Relaxed crystal structures

W8Mo (I4/mmm), relaxed in r2SCAN:
{"group": "I4/mmm", "cell": {"a": 9.494, "c": 3.165}, "sites": [["W", "8h", 0.3334, 0.3334, 0], ["W", "8i", 0.3333, 0, 0], ["Mo", "2a", 0, 0, 0]]}

TaW7 (R-3m), relaxed in r2SCAN:
{"group": "R-3m", "cell": {"a": 4.497, "c": 22.042}, "sites": [["Ta", "3a", 0, 0, 0], ["W", "3b", 0, 0, 0.5], ["W", "6c", 0, 0, 0.126], ["W", "6c", 0, 0, 0.2498], ["W", "6c", 0, 0, 0.376]]}
